Relaxed structures: amorphous As24Ga11.5Te39.3S25.2

A learned potential made each cell by melting and quenching, and set its density. DFT then relaxed only the atoms.

A cell of the glass (As19Ga9S20Te31), relaxed in r2SCAN-D3:
79
Lattice="13.3179 0 0 0 13.3179 0 0 0 13.3179" pbc="T T T"
As 0.339 0.466 0.15
Te 1.984 2.427 0.873
Te 8.919 8.95 0.947
S 5.269 13.076 0.85
S 8.147 11.179 1.199
Te 0.146 9.898 1.265
S 8.679 1.498 1.548
Te 9.026 5.542 1.486
Te 2.038 6.182 1.895
Te 5.322 5.988 1.969
Ga 6.726 0.932 2.356
Te 12.462 6.747 2.35
Te 5.061 8.698 2.516
S 5.254 2.698 2.739
Ga 9.269 3.24 2.826
As 4.822 11.874 2.834
Ga 3.2 1.765 3.215
As 12.915 11.839 3.207
S 10.782 12.385 3.153
S 2.965 12.902 3.614
S 11.314 2.945 3.748
Te 9.756 8.559 3.796
Te 2.588 8.839 3.789
S 6.521 12.713 4
Ga 10.929 0.874 4.601
S 7.961 3.919 4.649
S 12.935 9.999 4.582
S 2.453 3.09 4.889
Ga 5.712 3.449 4.909
As 8.465 10.176 5.404
As 7.296 6.832 5.499
Te 4.931 5.803 5.812
Te 13.22 0.396 5.92
S 9.168 0.74 6.004
S 6.63 8.91 6.028
S 5.355 1.74 6.336
Te 0.686 6.833 6.296
Ga 8.97 2.925 6.493
Te 11.169 4.388 6.517
As 2.725 8.406 6.506
As 12.154 10.857 6.517
As 3.148 1.708 6.581
Te 10.21 8.837 6.87
Te 1.537 10.696 7.335
Te 4.626 11.45 7.487
As 8.099 6.074 8.053
As 12.756 1.612 8.223
As 7.152 11.234 8.221
Te 2.348 3.657 8.36
Te 7.43 3.602 8.5
As 10.367 1.128 8.919
As 0.407 6.513 8.937
Te 10.658 5.738 8.965
S 10.397 12.191 8.957
As 6.878 0.098 9.392
Te 6.15 7.19 9.379
As 2.618 7.685 9.543
S 0.441 0.078 9.63
Te 4.219 13.23 9.649
Te 12.431 8.63 9.719
As 1.489 9.835 9.889
Ga 6.926 9.652 10.108
Te 4.045 4.245 10.423
S 9.096 9.408 10.784
Ga 9.59 11.6 10.963
As 0.381 1.663 11.234
Te 11.062 2.031 11.3
S 7.791 13.052 11.506
S 5.431 10.066 11.774
Te 4.136 2.207 12.215
Te 2.393 7.782 12.245
Te 7.964 4.525 12.447
Te 5.924 6.393 12.477
S 11.058 11.766 12.688
As 1.496 5.369 12.751
As 11.312 9.593 12.883
Ga 6.601 11.551 12.898
Te 1.808 11.695 13.11
Te 12.173 5.497 13.239

A cell of the glass (As19Ga9S20Te31), relaxed in r2SCAN-D3:
79
Lattice="13.3179 0 0 0 13.3179 0 0 0 13.3179" pbc="T T T"
Ga 6.422 7.23 0.048
Ga 4.315 10.159 0.007
Ga 4.115 4.177 0.245
Te 12.756 12.565 0.268
As 7.697 4.027 0.389
S 8.576 7.694 0.426
Te 8.123 11.676 0.536
Te 2.882 12.182 0.817
Te 11.475 5.219 1.14
S 5.969 5.26 1.247
Te 0.479 3.574 1.431
S 5.404 8.778 1.459
As 10.501 2.583 1.627
Ga 7.78 9.334 1.737
S 11.175 9.323 1.746
S 3.485 2.828 1.995
Te 1.127 7.629 2.224
As 5.478 1.9 2.329
S 8.501 3.27 2.38
Ga 11.671 11.441 2.382
Te 4.967 12.65 2.536
Te 9.492 13.017 2.495
Te 1.262 0.394 3.525
As 12.295 8.407 3.487
Te 10.86 6.149 3.641
Te 10.861 2.129 4.303
Te 8.419 9.27 4.305
Ga 2.572 7.816 4.383
S 3.821 9.707 4.401
Te 0.002 11.431 4.387
S 3.856 5.93 4.748
S 6.985 4.725 5
As 5.923 6.677 4.977
Te 7.413 11.77 5.021
Te 0.727 4.193 5.081
As 13.243 1.724 5.323
S 7.334 1.427 5.616
S 3.835 2.247 5.85
Ga 5.87 3.12 6.222
Te 0.873 8.057 6.353
As 4.685 12.166 6.405
As 4.49 9.706 6.522
Te 9.625 12.269 6.783
As 2.666 3.874 6.856
Te 10.332 3.093 7.201
S 10.198 7.291 7.402
Te 1.848 12.184 7.407
As 8.381 1.169 7.566
As 8.565 8.832 7.595
Te 6.301 7.278 7.741
As 2.331 9.512 7.846
As 7.809 5.079 7.973
S 12.179 9.999 8.332
S 6.109 3.669 8.397
Te 1.221 2.392 8.597
Te 5.709 12.644 8.696
Te 11.711 0.097 9.16
S 2.934 6.641 9.251
Ga 11.146 8.199 9.325
As 0.836 5.798 9.404
Te 10.709 3.699 10
As 12.9 11.214 10.027
Te 2.835 12.541 9.957
As 4.319 10.284 10.208
Te 8.853 9.132 10.266
Te 8.56 5.481 10.48
As 9.544 12.632 10.526
As 1.902 3.967 10.707
Te 12.657 7.096 11.124
S 5.867 7.142 11.232
Te 9.093 1.866 11.367
Ga 3.645 6.98 11.381
S 2.875 9.16 11.822
S 5.686 11.12 11.759
S 4.893 2.773 11.976
Te 10.95 11.003 12.136
Te 0.182 2.614 12.191
S 2.64 5.763 12.986
As 6.45 1.903 13.277

A cell of the glass (As19Ga9S20Te31), relaxed in r2SCAN-D3:
79
Lattice="13.3179 0 0 0 13.3179 0 0 0 13.3179" pbc="T T T"
S 12.946 3.982 0.23
S 4.558 6.014 0.337
Te 4.749 12.925 0.267
S 1.142 8.292 0.516
Ga 3.857 1.922 1.146
As 7.537 5.095 1.106
S 5.609 9.425 1.138
Te 11.931 0.847 1.316
As 12.916 9.488 1.274
Te 9.844 4.066 1.697
As 7.755 9.084 1.682
Te 8.156 0.065 1.757
S 1.775 1.527 1.827
As 10.445 12.118 1.884
Te 2.136 11.646 2.322
Te 11.132 7.5 2.36
Te 1.977 5.672 2.656
Te 5.424 2.911 2.997
As 7.627 6.997 3.17
As 2.967 9.225 3.163
Ga 1.469 3.106 3.374
Te 6.446 11.923 3.414
S 5.517 6.806 3.666
Te 13.234 6.414 4.225
Te 10.297 9.268 4.282
S 12.799 2.785 4.364
Te 0.777 9.105 4.747
S 4.274 10.129 4.778
Te 1.151 12.342 4.764
Te 8.851 2.239 4.86
Te 3.6 3.361 4.998
As 8.715 7.402 5.388
Ga 5.287 8.187 5.452
As 6.714 0.1 5.669
As 3.081 0.566 5.857
As 10.475 0.551 5.96
S 6.623 4.874 6.423
S 7.289 8.738 6.409
Ga 0.161 2.728 6.504
S 0.976 4.734 7.003
Te 3.589 6.991 6.962
Te 8.643 12.354 7.086
Ga 8.137 3.412 7.162
S 1.552 1.072 7.364
S 10.324 4.345 7.394
Te 4.864 12.474 7.363
Te 11.094 9.852 7.649
Te 11.38 2.018 8.063
Te 13.032 7.962 8.058
As 5.312 5.386 8.231
S 4.153 3.443 8.525
As 9.855 6.234 8.677
S 7.79 2.07 8.906
Ga 2.034 4.176 8.929
Te 2.263 10.815 8.863
Te 11.613 12.078 9.347
Te 7.077 9.919 9.587
S 8.208 5.649 10.033
S 0.726 2.716 10.099
Te 11.953 6.541 10.203
As 2.208 13.036 10.231
Te 4.88 8.444 10.432
As 0.183 10.417 10.43
Ga 8.471 3.431 10.547
Te 2.106 6.174 10.721
Te 4.895 0.221 10.856
S 10.501 2.798 11.328
Te 7.189 11.852 11.47
As 4.633 4.799 11.765
Ga 1.128 4.014 11.869
As 1.165 11.872 12.158
As 12.398 13.268 12.204
S 3.264 3.123 12.507
Te 6.826 3.165 12.612
As 10.977 4.558 12.628
S 11.424 9.598 12.713
As 10.538 11.624 12.735
Ga 5.607 7.849 12.829
Te 8.278 7.313 12.991

A cell of the glass (As19Ga9S20Te31), relaxed in r2SCAN-D3:
79
Lattice="13.3179 0 0 0 13.3179 0 0 0 13.3179" pbc="T T T"
As 0.163 9.582 0.625
Te 1.296 12.057 1.244
Te 12.716 0.81 1.397
Te 6.139 2.598 1.527
Te 4.397 9.61 1.495
S 7.279 6.521 1.747
S 3.604 5.734 1.915
Te 3.703 1.334 2.084
S 10.618 7.825 2.086
Ga 5.719 5.116 2.541
S 0.959 8.742 2.503
Te 0.177 4.926 2.605
Te 6.047 11.476 2.558
Te 9.199 0.001 2.823
Te 9.905 3.889 2.805
As 9.577 10.573 2.954
Ga 9.134 6.411 3.097
Ga 12.545 7.464 3.177
As 2.634 4.843 3.726
As 7.397 9.715 4.018
As 11.861 4.054 4.518
Te 7.259 1.082 4.711
Te 12.852 1.586 4.668
S 5.747 4.735 4.773
S 10.874 10.597 4.757
Te 1.276 11.616 4.996
As 3.808 12.395 5.136
As 2.565 6.923 5.174
S 8.774 7.192 5.215
Te 5.168 7.001 5.445
S 12.551 7.354 5.394
Ga 10.618 8.442 5.535
S 7.315 10.902 5.976
Te 3.206 1.482 6.21
Te 9.289 1.247 6.552
As 5.607 2.065 7.048
Te 4.159 10.558 7.025
Te 1.82 5.404 7.236
As 1.546 10.479 7.375
Te 12.784 2.036 7.453
S 10.39 9.297 7.717
Ga 8.123 9.817 7.79
Te 8.383 5.074 8
Te 12.13 12.763 8.221
As 4.929 4.179 8.428
S 11.72 6.239 8.52
S 5.871 0.495 8.633
Ga 8.127 0.37 8.72
As 1.447 12.528 8.79
Te 2.337 7.521 8.958
Te 6.823 7.964 9.105
As 10.584 4.41 9.275
S 8.59 11.502 9.386
As 10.513 7.84 9.541
As 7.033 3.587 9.668
Te 3.074 2.801 9.766
S 9.311 1.53 10.322
S 12.143 9.081 10.519
Ga 11.182 0.311 10.638
Te 5.263 9.788 10.639
S 1.466 11.579 10.841
Te 3.939 6.332 10.919
S 12.994 1.677 11.035
Ga 0.508 7.708 11.029
S 0.172 5.499 11.448
Ga 7.505 11.087 11.366
Te 3.595 12.506 11.533
As 2.189 4.567 11.79
Te 10.097 5.123 11.823
Te 7.313 5.095 11.862
Te 4.909 2.773 12.146
S 1.782 8.72 12.615
Te 10.676 12.001 12.626
S 6.931 12.939 12.56
As 2.829 1.34 12.928
As 12.578 2.695 12.919
As 5.885 8.4 12.94
Te 8.339 9.254 12.963
As 8.832 0.505 13.278

A cell of the glass (As19Ga9S20Te32), relaxed in r2SCAN-D3:
80
Lattice="13.3855 0 0 0 13.3855 0 0 0 13.3855" pbc="T T T"
As 9.163 13.008 0.059
S 0.54 11.536 0.16
As 8.543 7.197 0.455
Te 3.284 9.997 0.604
As 12.412 7.192 0.65
Ga 1.816 2.022 1.114
As 5.115 8.17 1.332
Ga 12.66 12.918 1.372
S 3.517 0.506 1.461
Te 12.037 4.76 1.635
S 9.581 8.761 1.613
S 2.081 4.174 1.727
Te 9.068 4.76 1.671
Te 5.856 4.172 1.868
Te 6.671 11.186 2.265
Te 6.724 1.421 2.372
Te 2.908 7.533 2.741
S 10.977 12.178 2.678
S 0.425 1.045 2.761
As 2.642 10.212 3.132
Ga 8.131 9.203 3.331
As 2.474 0.011 3.377
Te 9.247 1.716 3.388
As 11.595 10.212 3.534
S 6.997 7.299 3.877
Ga 2.027 3.783 3.96
S 13.378 7.448 4
Ga 8.506 5.606 4.189
Ga 12.311 5.481 4.289
Te 4.846 11.192 4.276
Te 3.827 5.648 4.828
Te 3.518 1.876 4.911
S 13.162 10.887 5.008
S 0.137 3.817 5.163
S 7.119 4.08 5.282
Te 9.568 10.061 5.251
S 10.362 5.666 5.409
Ga 13.318 8.76 5.801
As 8.608 2.496 5.915
Te 6.7 0.757 6.545
As 2.086 12.071 6.818
Te 5.029 8.445 6.89
S 0.608 0.341 6.978
As 7.187 7.057 7.023
S 1.846 8.686 7.013
Te 2.487 5.296 7.174
S 11.66 8.338 7.359
Te 10.486 12.91 7.51
As 8.001 12.058 7.588
S 3.87 12.609 8.017
As 1.147 10.263 8.411
Te 9.816 5.597 8.701
As 3.893 6.903 8.764
Te 12.371 2.848 8.942
As 1.006 1.19 9.048
Te 6.217 5.501 9.102
As 12.35 9.275 9.229
Te 4.733 2.845 9.298
Te 8.25 7.897 9.344
Te 13.275 6.854 9.798
As 10.894 0.756 9.865
Te 8.516 2.104 9.925
Ga 3.84 11.509 10.048
As 7.353 12.378 10.014
S 0.114 12.784 10.117
S 2.308 9.846 10.209
Te 6.075 10.127 10.447
Te 2.681 4.332 10.596
Te 9.673 4.459 11.227
Te 9.589 11.678 11.16
S 3.614 12.946 11.719
As 4.452 2.884 11.951
Ga 1.372 13.064 12.067
Te 10.561 7.189 12.153
Te 1.027 6.726 12.322
S 0.921 1.875 12.489
Te 4.576 6.733 12.58
Te 7.54 1.562 12.658
As 6.156 4.617 12.661
Te 11.248 1.184 13.274

A cell of the glass (As19Ga9S20Te31), relaxed in r2SCAN-D3:
79
Lattice="13.3179 0 0 0 13.3179 0 0 0 13.3179" pbc="T T T"
Te 7.085 4.637 0.676
S 12.178 8.738 0.707
Te 8.422 10.298 0.759
Ga 11.545 6.557 1.133
Te 1.459 7.809 1.061
Te 10.77 2.991 1.263
Te 2.424 0.256 1.447
Te 2.15 3.609 1.617
S 9.369 6.703 1.878
As 6.745 8.748 2.064
Te 4.944 0.996 2.218
Te 3.204 6.001 2.53
S 5.097 10.248 2.504
As 6.414 12.105 2.678
S 0.659 10.811 2.849
S 12.524 5.594 2.972
Te 8.936 2.255 3.242
S 12.427 0.883 3.473
As 0.777 7.106 3.5
As 2.555 11.283 3.99
As 9.758 7.023 4.088
As 11.768 8.616 4.368
Ga 13.068 12.214 4.36
Te 8.036 9.034 4.496
As 10.628 0.942 4.736
As 4.406 0.789 5.152
Te 2.926 8.944 5.225
S 5.749 2.609 5.321
Te 2.069 2.917 5.278
Te 6.516 12.463 5.308
Te 10.904 11.043 5.373
As 6.032 7.52 5.479
S 1.581 12.415 5.666
As 4.338 4.279 5.932
Te 7.407 5.328 5.878
Te 12.492 7.249 6.48
Te 11.174 2.905 6.622
As 8.626 1.919 7.024
Te 1.054 9.123 7.208
S 5.583 8.699 7.281
S 9.309 8.683 7.879
Te 4.567 0.542 7.999
As 11.334 11.39 8.121
Te 2.07 2.375 8.161
S 13.006 12.881 8.27
As 4.327 3.754 8.41
Ga 8.261 5.129 8.417
Te 3.588 11.349 8.486
Ga 7.269 8.294 8.706
Te 9.384 13.246 8.75
Ga 11.703 1.33 8.799
S 7.837 2.862 8.827
S 10.445 5.284 8.882
Te 3.285 6.103 9.04
Te 0.686 5.137 9.2
Ga 10.445 7.466 9.403
S 6.811 6.282 9.653
S 12.416 8.373 10.08
S 7.139 10.122 10.225
S 12.033 2.69 10.569
Ga 4.979 10.778 10.606
Te 2.344 1.104 11.113
As 1.382 11.892 11.265
Te 3.457 8.807 11.369
S 9.461 7.55 11.603
Te 10.581 11.521 11.603
As 0.647 5.983 11.881
Ga 11.265 8.966 11.923
Ga 7.616 8.837 12.076
As 0.232 2.187 12.202
Te 5.696 3.043 12.154
As 2.105 3.997 12.257
S 4.893 12.254 12.319
Te 7.71 1.183 12.628
S 11.978 5.253 12.614
As 9.087 3.441 12.661
Te 5.47 7.422 12.775
Te 12.804 12.313 13.008
As 3.001 11.341 13.148
